Relaxed structures from a DFT study of interstitial F at the coincidence interface of B20 CoSi(001) with O-terminated α-quartz SiO2(0001)

They can include metastable forms and reference structures, such as a clean host or a free molecule. Learned potentials proposed many of the starting structures, and made any amorphous part.

A periodic cell (64 Co, 1 F and 64 Si atoms), relaxed in r2SCAN:
129
Lattice="0 8.7648 8.7648 8.7648 0 8.7648 8.7648 8.7648 0" pbc="T T T"
Si 9.458 9.47 1.541
Co 1.557 2.852 1.6
Si 5.071 5.054 1.562
Co 5.92 7.224 1.618
Si 2.872 1.519 2.906
Co 3.739 3.746 2.867
Si 7.263 5.894 2.912
Co 8.13 8.143 2.88
Si 1.5 3.706 3.735
Si 5.891 3.701 3.727
Si 5.886 8.088 3.746
Si 10.265 8.091 3.72
Co 5.021 1.571 3.75
Co 5.022 5.938 3.774
Co 9.401 5.943 3.763
Co 9.404 10.326 3.775
Co 7.212 5.028 5.046
Co 11.577 9.42 5.041
Si 3.699 2.877 5.096
Co 2.836 5.018 5.053
Si 3.708 7.265 5.095
Si 8.077 7.264 5.096
Co 7.209 9.412 5.054
Si 8.077 11.639 5.089
Si 5.069 5.069 5.914
Si 9.44 5.076 5.906
Co 1.592 7.193 5.944
Si 13.822 9.445 5.869
Si 5.074 9.462 5.926
Si 9.445 9.455 5.917
Si 9.449 13.843 5.92
Co 5.933 2.834 5.958
Co 5.935 7.216 5.963
Co 10.301 7.212 5.952
Co 5.938 11.61 5.968
Co 10.318 11.599 5.96
Co 3.75 3.74 7.241
Co 8.125 3.756 7.234
Co 3.754 8.133 7.239
Co 8.124 8.128 7.236
Co 12.463 8.117 7.199
Co 8.153 12.431 7.242
Si 7.296 1.546 7.296
Si 2.877 5.885 7.28
Si 7.256 5.895 7.283
Si 11.617 5.879 7.278
Si 7.257 10.259 7.287
Si 11.633 10.276 7.279
Si 7.194 14.401 7.269
Si 5.897 3.711 8.1
Si 10.27 3.722 8.102
Co 5.021 5.937 8.145
Si 1.59 8.073 8.124
Si 5.892 8.083 8.104
Si 10.262 8.081 8.106
Co 13.791 10.329 8.139
Si 5.865 12.43 8.137
Si 10.277 12.459 8.102
Co 9.346 14.721 8.134
Co 9.441 1.626 8.203
Co 13.697 5.837 8.207
Co 9.395 5.939 8.151
Co 5.021 10.316 8.155
Co 9.417 10.304 8.158
Si 14.266 8.191 8.448
Co 7.214 5.03 9.428
Co 2.839 9.421 9.44
Co 7.213 9.405 9.429
Co 11.622 9.392 9.432
Co 7.22 13.787 9.439
Co 11.58 13.792 9.411
Si 8.083 2.898 9.493
Co 11.563 5.003 9.458
Si 12.376 7.179 9.531
Si 3.706 7.261 9.471
Si 8.077 7.263 9.47
Co 15.985 9.434 9.466
Si 3.693 11.646 9.485
Si 8.086 11.63 9.484
Si 12.464 11.65 9.468
Si 8.121 16.056 9.537
Si 9.432 5.074 10.307
Co 5.935 7.216 10.325
Si 5.066 9.46 10.29
Si 9.462 9.452 10.29
Co 5.939 11.601 10.346
Co 10.325 11.598 10.335
Co 14.702 11.619 10.349
Si 9.446 13.838 10.283
Si 13.829 13.833 10.279
Co 10.327 15.981 10.345
Co 10.289 7.216 10.358
Si 13.822 9.535 10.4
Co 8.113 3.762 11.643
Co 3.722 8.14 11.592
Co 8.134 8.141 11.605
Co 12.503 8.124 11.637
Co 8.128 12.517 11.615
Co 12.503 12.513 11.608
Si 11.628 14.648 11.647
Si 7.25 5.904 11.666
Si 11.627 5.882 11.691
Si 7.264 10.28 11.659
Si 11.641 10.281 11.668
Si 16.031 10.291 11.682
Si 5.879 8.114 12.414
Co 9.401 5.937 12.535
Si 10.276 8.088 12.493
Co 9.409 10.336 12.512
Si 10.267 12.475 12.473
Si 14.649 12.481 12.498
Co 13.756 14.659 12.478
Co 13.791 10.341 12.559
Si 8.114 7.292 13.841
Co 7.231 9.42 13.796
Co 11.62 9.422 13.805
Co 11.579 13.787 13.795
Co 15.984 13.814 13.83
Si 12.402 16.024 13.79
Si 8.083 11.654 13.853
Si 12.467 11.661 13.856
Co 14.562 15.973 14.417
Si 9.524 9.522 14.631
Co 10.33 11.628 14.716
Si 13.804 13.847 14.675
Co 8.412 8.31 15.97
Co 12.493 12.508 15.999
Si 11.652 10.291 16.054
F 15.441 16.348 16.132

A periodic cell (64 Co, 1 F and 64 Si atoms), relaxed in r2SCAN:
129
Lattice="0 8.7648 8.7648 8.7648 0 8.7648 8.7648 8.7648 0" pbc="T T T"
Co 0.753 0.899 0.807
Co 5.161 5.27 0.809
Co 8.237 7.453 1.723
Co 3.924 3.109 1.778
Co 1.673 3.998 3.015
Co 6.087 3.989 3.004
Si 5.207 6.125 3.034
Co 6.068 8.371 2.988
Co 10.445 8.365 2.986
Si 9.575 10.515 3.042
Co 2.956 1.792 3.908
Si 3.824 3.937 3.874
Co 2.956 6.161 3.896
Co 7.354 6.171 3.898
Si 8.214 8.323 3.854
Co 7.337 10.56 3.905
Co 5.149 0.882 5.183
Si 6.029 3.099 5.226
Co 0.752 5.246 5.174
Co 5.18 5.23 5.155
Co 9.54 5.268 5.17
Si 6.048 7.503 5.206
Si 10.401 7.501 5.221
Co 9.533 9.644 5.18
Co 5.161 9.652 5.175
Si 10.393 11.872 5.228
Si 3 5.284 6.031
Si 7.413 5.294 6.035
Co 3.929 7.364 5.989
Si 7.398 9.695 6.046
Si 11.769 9.688 6.047
Co 3.873 3.062 6.092
Co 8.257 3.068 6.089
Co 8.26 7.454 6.09
Co 12.632 7.453 6.09
Co 8.249 11.833 6.095
Co 10.431 4.024 7.345
Si 5.253 6.043 7.331
Co 6.08 3.956 7.368
Si 9.582 6.14 7.418
Co 1.373 8.23 7.361
Co 6.105 8.352 7.377
Co 10.45 8.367 7.368
Co 14.812 8.367 7.369
Si 9.582 10.509 7.416
Si 13.957 10.509 7.416
Si 5.258 10.553 7.444
Co 10.439 12.733 7.364
Co 6.066 12.759 7.368
Si 9.512 14.834 7.412
F 3.089 9.107 7.736
Si 8.215 3.943 8.24
Si 8.233 8.318 8.24
Si 12.591 8.324 8.235
Si 8.207 12.697 8.244
Si 12.593 12.694 8.233
Co 7.327 1.801 8.293
Co 2.921 6.13 8.269
Co 7.359 6.17 8.276
Co 11.725 6.186 8.286
Si 4.169 7.933 8.344
Co 7.367 10.562 8.295
Co 11.723 10.556 8.28
Co 7.314 14.919 8.292
Co 2.928 10.843 8.462
Co 5.154 5.289 9.545
Co 9.527 5.287 9.575
Si 10.412 7.506 9.614
Si 14.777 7.497 9.613
Co 9.541 9.641 9.564
Co 13.915 9.645 9.557
Co 5.187 9.652 9.587
Si 6.027 11.89 9.622
Si 10.403 11.877 9.608
Si 14.777 11.893 9.604
Co 9.527 14.009 9.572
Si 10.355 16.254 9.597
Si 10.353 3.191 9.674
Si 6.122 7.489 9.688
Si 7.389 5.309 10.434
Si 11.776 5.319 10.444
Si 7.404 9.698 10.443
Si 11.773 9.689 10.412
Si 16.145 9.696 10.432
Si 7.392 14.069 10.436
Si 11.765 14.065 10.428
Co 8.234 3.077 10.488
Co 3.86 7.458 10.481
Co 8.281 7.458 10.493
Co 12.641 7.453 10.468
Si 3.018 9.728 10.463
Co 8.261 11.836 10.479
Co 12.645 11.849 10.456
Si 9.578 6.134 11.813
Co 6.071 8.369 11.772
Co 10.455 8.37 11.762
Si 5.215 10.514 11.816
Si 9.576 10.509 11.791
Si 13.97 10.518 11.782
Co 10.447 12.75 11.751
Co 14.821 12.757 11.75
Si 9.583 14.896 11.794
Si 13.954 14.896 11.803
Si 8.22 8.316 12.634
Si 12.623 8.297 12.582
Co 11.729 10.586 12.583
Si 8.222 12.697 12.623
Si 12.589 12.709 12.611
Si 16.959 12.698 12.627
Si 12.587 17.093 12.629
Co 7.33 6.17 12.666
Co 7.365 10.545 12.679
Co 11.728 14.947 12.657
Co 13.897 14.012 13.944
Si 10.397 7.471 13.999
Co 9.552 9.651 13.967
Si 10.407 11.881 13.995
Si 14.77 11.878 13.99
Si 14.765 16.261 13.986
Si 11.755 9.627 14.553
Co 8.199 7.423 14.811
Si 7.388 9.682 14.822
Si 11.767 14.074 14.802
Si 16.134 14.06 14.801
Co 12.621 11.778 14.873
Si 9.563 10.546 16.209
Si 13.957 14.903 16.178
Si 12.61 12.786 16.99
Si 16.9 17.076 17.031

A periodic cell (64 Co, 1 F and 64 Si atoms), relaxed in r2SCAN:
129
Lattice="0 8.7648 8.7648 8.7648 0 8.7648 8.7648 8.7648 0" pbc="T T T"
Si 3.705 3.692 1.511
Co 7.208 5.939 1.549
Si 8.072 8.08 1.501
Co 2.818 1.561 1.553
Co 5.031 5.018 2.842
Co 9.393 9.413 2.825
Si 1.498 2.893 2.87
Si 5.88 7.259 2.87
Co 3.738 2.841 3.749
Si 2.876 5.074 3.701
Si 7.255 5.07 3.686
Co 3.737 7.215 3.742
Co 8.124 7.223 3.726
Si 7.244 9.455 3.69
Si 11.625 9.468 3.691
Co 8.12 11.596 3.751
Co 5.943 3.744 5.046
Co 1.544 3.765 5.005
Si 9.457 5.898 5.041
Co 5.915 8.135 5.001
Co 10.314 8.146 5.003
Si 5.054 1.508 5.066
Si 5.06 5.897 5.058
Si 9.452 10.293 5.052
Si 8.156 3.645 5.8
Si 8.076 8.15 5.827
Co 7.212 1.539 5.927
Si 3.685 3.708 5.888
Co 2.831 5.934 5.939
Co 11.592 5.941 5.918
Co 7.219 5.976 5.888
Si 3.694 8.079 5.888
Si 12.44 8.084 5.891
Co 7.196 10.348 5.911
Co 11.587 10.332 5.927
Si 8.074 12.47 5.895
Co 9.498 4.968 7.121
Si 5.801 2.775 7.247
Co 5.007 5.037 7.216
Si 5.891 7.307 7.247
Si 10.253 7.265 7.228
Co 5 9.425 7.21
Co 13.76 9.382 7.215
Co 9.441 9.463 7.18
Co 9.398 13.795 7.21
Si 1.502 7.262 7.258
Si 5.875 11.65 7.255
Si 10.267 11.662 7.253
Si 7.145 4.729 7.691
Co 8.127 7.523 7.987
Co 8.111 2.793 8.109
Si 11.671 5.039 8.054
Co 3.737 7.218 8.122
Co 12.49 7.207 8.127
Si 2.869 9.449 8.08
Si 11.619 9.442 8.074
Si 16.012 9.429 8.076
Si 7.222 9.527 8.068
Co 3.735 11.594 8.129
Co 8.119 11.615 8.124
Co 12.481 11.591 8.126
Si 7.253 13.837 8.081
Si 11.624 13.841 8.086
Co 8.12 15.977 8.124
F 7.754 5.808 8.867
Co 5.902 3.71 9.409
Co 10.313 3.737 9.409
Si 9.7 5.907 9.383
Si 13.841 5.889 9.446
Co 1.543 8.13 9.401
Co 5.916 8.144 9.421
Co 10.286 8.111 9.409
Co 14.689 8.122 9.398
Si 9.431 10.274 9.439
Co 5.931 12.512 9.402
Co 10.305 12.513 9.403
Si 9.441 14.658 9.446
Si 9.442 1.499 9.452
Si 5.025 5.88 9.485
Si 5.056 10.282 9.453
Si 13.809 10.259 9.455
Si 8.044 3.639 10.31
Co 11.67 5.933 10.343
Si 3.681 8.087 10.272
Si 8.043 8.1 10.303
Si 12.461 8.087 10.266
Co 7.195 10.336 10.323
Co 11.574 10.298 10.302
Co 15.958 10.295 10.319
Si 12.437 12.447 10.272
Si 8.072 12.47 10.266
Co 11.579 14.707 10.314
Co 7.025 5.971 10.601
Co 9.379 5.042 11.535
Si 10.258 7.255 11.638
Co 4.999 9.429 11.598
Co 9.399 9.405 11.59
Co 13.774 9.401 11.593
Si 10.262 11.633 11.621
Si 14.631 11.635 11.647
Co 13.709 13.738 11.631
Co 9.396 13.79 11.584
Si 10.26 16.034 11.629
Si 5.813 7.31 11.713
Si 5.884 11.651 11.651
Co 8.143 7.231 12.546
Si 7.248 9.448 12.465
Si 11.63 9.44 12.454
Co 8.12 11.582 12.478
Co 12.484 11.575 12.511
Si 11.613 13.838 12.459
Si 16.028 13.817 12.544
Co 12.472 15.989 12.52
Si 9.451 5.895 13.831
Co 5.913 8.136 13.809
Co 10.318 8.122 13.79
Si 9.453 10.249 13.816
Si 13.817 10.27 13.826
Co 10.333 12.483 13.752
Co 14.679 12.501 13.792
Si 13.809 14.651 13.841
Si 12.454 12.455 14.647
Si 8.07 8.081 14.662
Co 11.59 10.308 14.693
Co 15.967 14.702 14.708
Co 9.398 9.402 15.975
Si 10.282 11.614 16.025
Co 13.785 13.786 15.975
Si 14.638 16.015 16.028

A periodic cell (64 Co and 64 Si atoms), relaxed in r2SCAN:
128
Lattice="0 8.7648 8.7648 8.7648 0 8.7648 8.7648 8.7648 0" pbc="T T T"
Co 2.82 1.555 1.548
Si 3.687 3.699 1.5
Co 7.202 5.937 1.548
Si 8.07 8.081 1.5
Co 5.011 5.022 2.824
Co 9.393 9.404 2.824
Si 1.496 2.878 2.871
Si 5.879 7.261 2.871
Co 3.735 2.831 3.739
Si 2.867 5.069 3.692
Si 7.25 5.069 3.692
Co 3.735 7.213 3.739
Co 8.117 7.213 3.739
Si 7.25 9.452 3.692
Si 11.632 9.452 3.692
Co 8.117 11.596 3.739
Co 1.544 3.746 5.015
Co 5.926 3.746 5.015
Co 5.926 8.128 5.015
Co 10.308 8.128 5.015
Si 5.058 1.507 5.062
Si 5.058 5.89 5.062
Si 9.441 5.89 5.062
Si 9.441 10.272 5.062
Co 7.202 1.555 5.93
Si 3.688 3.699 5.883
Si 8.07 3.698 5.883
Co 2.82 5.937 5.93
Co 7.202 5.937 5.93
Co 11.585 5.937 5.93
Si 3.688 8.081 5.883
Si 8.07 8.081 5.883
Si 12.452 8.081 5.883
Co 7.202 10.319 5.93
Co 11.585 10.319 5.93
Si 8.07 12.463 5.883
Co 5.011 5.022 7.206
Co 9.394 5.022 7.206
Co 5.011 9.405 7.206
Co 9.393 9.405 7.206
Co 13.776 9.404 7.206
Co 9.393 13.787 7.206
Si 5.879 2.878 7.254
Si 1.496 7.261 7.254
Si 5.879 7.261 7.254
Si 10.261 7.261 7.254
Si 5.879 11.643 7.254
Si 10.261 11.643 7.254
Co 8.117 2.831 8.121
Si 7.25 5.069 8.074
Si 11.632 5.069 8.074
Co 3.735 7.213 8.121
Co 8.117 7.213 8.121
Co 12.499 7.213 8.121
Si 2.867 9.452 8.074
Si 7.25 9.452 8.074
Si 11.632 9.452 8.074
Si 16.014 9.452 8.074
Co 3.735 11.596 8.121
Co 8.117 11.596 8.121
Co 12.499 11.596 8.121
Si 7.25 13.834 8.074
Si 11.632 13.834 8.074
Co 8.117 15.978 8.121
Si 9.441 1.507 9.445
Co 5.926 3.746 9.398
Co 10.308 3.746 9.398
Si 5.058 5.89 9.445
Si 9.441 5.89 9.445
Si 13.823 5.89 9.445
Co 1.544 8.128 9.398
Co 5.926 8.128 9.397
Co 10.308 8.128 9.398
Co 14.691 8.128 9.398
Si 5.058 10.272 9.445
Si 9.441 10.272 9.445
Si 13.823 10.272 9.445
Co 5.926 12.511 9.398
Co 10.309 12.511 9.398
Si 9.441 14.655 9.445
Si 8.07 3.699 10.265
Co 7.202 5.937 10.312
Co 11.585 5.937 10.312
Si 3.688 8.081 10.265
Si 8.07 8.081 10.265
Si 12.452 8.081 10.265
Co 7.202 10.319 10.312
Co 11.585 10.319 10.313
Co 15.967 10.319 10.312
Si 8.07 12.463 10.265
Si 12.452 12.463 10.265
Co 11.585 14.702 10.312
Co 9.393 5.022 11.589
Si 5.879 7.261 11.636
Si 10.261 7.261 11.636
Co 5.011 9.404 11.589
Co 9.393 9.405 11.589
Co 13.776 9.405 11.589
Si 5.879 11.643 11.636
Si 10.261 11.643 11.636
Si 14.643 11.643 11.636
Co 9.394 13.787 11.589
Co 13.776 13.787 11.589
Si 10.261 16.025 11.636
Co 8.117 7.213 12.504
Si 7.25 9.452 12.456
Si 11.632 9.452 12.456
Co 8.117 11.596 12.504
Co 12.5 11.596 12.504
Si 11.632 13.834 12.456
Si 16.014 13.834 12.456
Co 12.5 15.978 12.504
Si 9.441 5.89 13.827
Co 5.926 8.128 13.78
Co 10.309 8.128 13.78
Si 9.441 10.272 13.827
Si 13.823 10.272 13.827
Co 10.309 12.511 13.78
Co 14.691 12.511 13.78
Si 13.823 14.655 13.827
Si 8.07 8.081 14.648
Si 12.452 12.463 14.648
Co 11.585 10.319 14.695
Co 15.967 14.702 14.695
Co 9.393 9.405 15.971
Si 10.261 11.643 16.018
Co 13.776 13.787 15.971
Si 14.643 16.025 16.018

A periodic cell (81 Co, 1 F, 84 O and 116 Si atoms), relaxed in r2SCAN with the first 53 atoms held:
282
Lattice="8.7644 0 0 -4.3822 17.5288 0 0.4487 0.4788 22.386" pbc="T T T"
Si 4.961 2.106 0.055
Si 5.24 7.024 0.192
Co 1.742 8.999 0.379
Si 0.798 11.449 0.407
Si 0.875 2.585 0.453
Si -3.545 15.672 0.505
Si 0.904 15.664 0.513
Co 1.72 0.313 0.612
Co 6.08 4.742 0.554
Co 1.71 4.808 0.555
Si 0.775 6.864 0.585
Co 6.117 9.206 0.722
Co 1.696 13.531 0.729
Co 6.09 0.322 0.773
Co -2.66 13.545 0.801
Si -0.496 4.602 1.247
Si 8.269 0.207 1.279
Si -0.508 8.976 1.32
Si 3.877 13.313 1.329
Si 3.868 0.141 1.441
Co 3.057 2.437 1.383
Si 3.843 4.599 1.356
Co -1.408 6.84 1.446
Co 3.075 6.915 1.446
Si 3.875 9.056 1.356
Co -1.292 11.284 1.366
Si -0.504 13.457 1.439
Co 7.423 2.461 1.516
Co 2.893 11.208 1.535
Co -1.381 15.606 1.588
Co 3.031 15.618 1.562
Si 5.923 9.866 20.24
Si 1.779 1.91 20.289
Si 1.935 6.838 20.293
Si 1.665 12.05 20.29
Si -2.712 14.77 20.303
Si 1.408 17.558 20.334
Si 5.902 5.007 20.362
O 5.599 11.293 20.96
O 2.257 5.487 21.055
O 2.32 0.68 21.152
O 5.605 1.396 21.216
O 0.958 2.953 21.24
O -2.026 13.551 21.185
O 5.63 6.295 21.336
O 5.339 15.816 21.296
O 1.158 16.252 21.252
O 1.503 8 21.426
O 6.083 8.739 21.401
O 1.635 10.843 21.438
O 1.351 13.187 21.415
O 6.093 3.86 21.544
Si -2.283 12.115 22.076
Co 0.836 1.566 2.693
Co 5.193 1.592 2.745
Si 1.706 3.797 2.695
Si 6.038 3.792 2.659
Co 0.842 5.941 2.711
Co 5.186 5.952 2.685
Si 1.69 8.199 2.689
Si 6.041 8.173 2.726
Co 0.758 10.286 2.691
Co 5.199 10.34 2.786
Si -2.733 12.515 2.774
Si 1.661 12.568 2.788
Co 0.805 14.729 2.838
Co 5.152 14.713 2.782
Si -2.722 16.948 2.789
Si 1.691 16.947 2.815
Si -1.324 5.949 3.524
Si 3.067 5.974 3.542
Si -1.352 10.358 3.538
Si 3.05 1.587 3.564
Si 7.445 1.598 3.579
Co -0.406 3.724 3.608
Co 3.937 3.715 3.613
Co -0.438 8.099 3.613
Co 3.942 8.117 3.634
Si 3.048 10.356 3.581
Si -1.351 14.736 3.642
Si 3.041 14.739 3.633
Co -0.459 12.483 3.666
Co 3.914 12.482 3.681
Co -0.451 16.881 3.699
Co 3.943 16.893 3.687
Co 1.752 4.633 4.883
Co 6.147 4.628 4.868
Si 0.891 6.781 4.923
Si 5.263 6.769 4.91
Co 1.742 9.034 4.88
Co 6.109 9.026 4.891
Co -2.665 13.411 4.941
Co 1.726 0.278 4.954
Co 6.143 0.272 4.953
Si 0.87 2.399 4.972
Si 5.273 2.408 4.955
Si 0.861 11.167 4.952
Si 5.246 11.175 4.983
Co 1.737 13.401 4.959
Si -3.541 15.564 5.015
Si 0.871 15.57 5.019
Si 3.89 4.591 5.737
Co -1.359 6.833 5.748
Si -0.518 8.995 5.727
Si 3.872 0.207 5.836
Co 3.013 2.421 5.824
Co 7.423 2.476 5.849
Si -0.479 4.596 5.754
Co 3.022 6.832 5.794
Si 3.88 8.978 5.764
Co -1.379 11.227 5.834
Co 2.975 11.224 5.844
Si -0.516 13.364 5.799
Si 3.869 13.357 5.815
Si 8.24 0.227 5.857
Co -1.399 15.623 5.852
Co 2.997 15.632 5.883
Co 5.243 5.93 7.039
Co 5.261 1.521 7.08
Si 1.686 3.743 7.123
Co 0.855 5.909 7.075
Si 1.727 8.135 7.132
Si 6.083 8.167 7.09
Co 0.833 10.246 7.051
Co 5.175 10.295 7.103
Co 0.817 14.676 7.099
Co 0.749 1.542 7.168
Si 6.135 3.787 7.173
Si -2.727 12.546 7.195
Co 5.139 14.72 7.16
Si -2.741 16.913 7.213
Si 1.643 12.48 7.336
Si 1.697 16.944 7.305
Co 3.943 3.754 7.876
Si 3.095 5.94 7.925
Si -1.252 6.064 7.875
Co -0.409 8.137 7.925
Si 3.016 10.294 7.924
Si 2.935 14.61 7.922
Si -1.373 14.665 7.878
Si 3.209 1.556 7.979
Co 3.932 8.066 8.036
Si -1.23 10.429 8.013
Co 3.897 12.479 8.01
Co -0.536 12.583 8.029
Si 7.38 1.571 8.12
Co -0.405 3.698 8.127
Co -0.434 16.786 8.09
Co 3.862 16.934 8.227
Co 1.799 0.37 9.181
Co 6.32 4.894 9.24
Co 6.164 9.078 9.165
Co 5.804 2.773 9.285
Co 1.8 4.63 9.287
Si 5.356 6.862 9.346
Co -2.749 13.377 9.344
Si 0.921 6.862 9.413
Co 1.816 8.929 9.374
Co 0.7 11.086 9.422
Si 5.252 11.125 9.441
Co 1.605 15.779 9.362
Si 1.087 2.458 9.597
Co 1.856 13.229 9.646
Co 5.417 0.533 9.686
Si -2.81 15.704 9.679
Co 3.886 14.909 9.822
Si 4.169 4.632 9.915
Co -0.584 14.899 9.931
Co 3.414 2.4 10.001
Si -0.47 9.171 10.003
Co 2.947 11.06 9.988
Si -0.398 4.935 10.113
Co -1.249 7.088 10.117
Si 4.051 9.032 10.149
Co 3.062 6.653 10.236
Si -0.823 12.593 10.359
Si 3.066 17.093 10.38
Si -0.913 17.317 10.494
Si 4.08 12.867 10.633
F 0.122 2.371 10.923
Si 5.608 1.936 11.345
Si 1.652 14.642 11.3
Si 1.953 5.102 11.422
Si 1.639 10.006 11.418
O 4.062 8.046 11.572
O 0.211 4.969 11.832
O 3.77 17.517 11.801
O -1.179 12.17 11.93
O 7.166 6.855 11.987
O 0.149 14.934 12.003
O 4.213 2.488 12.079
O -1.224 17.092 12.125
O 0.151 9.961 12.177
O 4.331 12.755 12.26
O 6.659 1.968 12.602
O 2.519 14.652 12.694
O 2.521 4.381 12.757
O 2.482 9.658 12.795
Si -0.677 5.986 12.914
Si -0.549 11.166 13.033
Si 7.898 1.003 13.055
Si 3.628 8.56 13.078
Si -0.496 16.003 13.079
Si 3.645 3.366 13.333
Si 3.661 13.719 13.367
O 0.398 1.876 13.569
O 0.498 6.797 13.666
O 4.866 9.256 13.802
O 7.352 4.986 13.947
O 0.538 12.006 13.881
O 0.609 16.798 13.927
O 4.801 4.233 14.019
O 3.042 7.355 13.982
O -1.578 10.423 14.006
O 4.779 14.678 13.99
O -1.435 15.171 14.079
O 2.927 2.338 14.33
O 3.069 17.626 14.317
O 3.008 12.79 14.506
Si 1.424 1.987 14.826
Si 1.655 7.017 14.765
Si 6.052 9.625 14.817
Si 6.127 4.537 14.898
Si -2.684 14.605 14.928
Si 1.735 17.094 15.044
Si 1.613 12.22 15.07
O -2.423 13.093 15.449
O 1.459 0.546 15.525
O 6.583 8.257 15.505
O 1.847 5.669 15.615
O 6.521 3.187 15.685
O 1.242 8.247 15.725
O 1.938 10.806 15.755
O 2.083 15.723 15.818
O 1.022 3.155 15.87
O 5.813 5.742 15.93
O 5.532 10.619 15.98
O 5.585 0.717 16.051
O 1.032 13.293 16.137
O -2.967 15.512 16.22
Si 6.112 7.172 16.622
Si 1.485 9.548 16.645
Si 5.883 12.062 16.618
Si 1.423 4.509 16.662
Si -3.016 17.032 16.744
Si 6.004 2.106 16.781
Si 1.486 14.664 16.885
O 4.743 7.674 17.321
O 4.539 12.565 17.35
O 0.107 9.936 17.391
O 4.724 2.707 17.544
O 0.105 4.938 17.487
O 4.358 17.206 17.545
O 2.692 4.349 17.642
O 0.185 15.316 17.568
O -1.699 17.25 17.645
O 7.284 7.025 17.727
O 2.651 9.261 17.712
O -1.661 11.906 17.679
O 7.215 1.841 17.81
O 2.642 14.326 17.964
Si 3.837 8.438 18.417
Si -0.62 10.925 18.436
Si 3.788 3.57 18.536
Si -0.53 5.987 18.538
Si 3.794 13.352 18.543
Si -0.659 16.352 18.486
Si 8.172 0.789 18.583
O 0.704 1.553 19.127
O 0.349 17.436 19.129
O 4.746 9.507 19.222
O 0.475 11.826 19.224
O 4.738 4.637 19.331
O 0.653 6.783 19.28
O 4.912 14.188 19.331
O 3.208 7.388 19.452
O -1.425 9.994 19.483
O 3.056 12.274 19.518
O -1.493 15.431 19.507
O 3.055 2.625 19.587
O 7.3 5.186 19.595
O 2.912 17.589 19.728
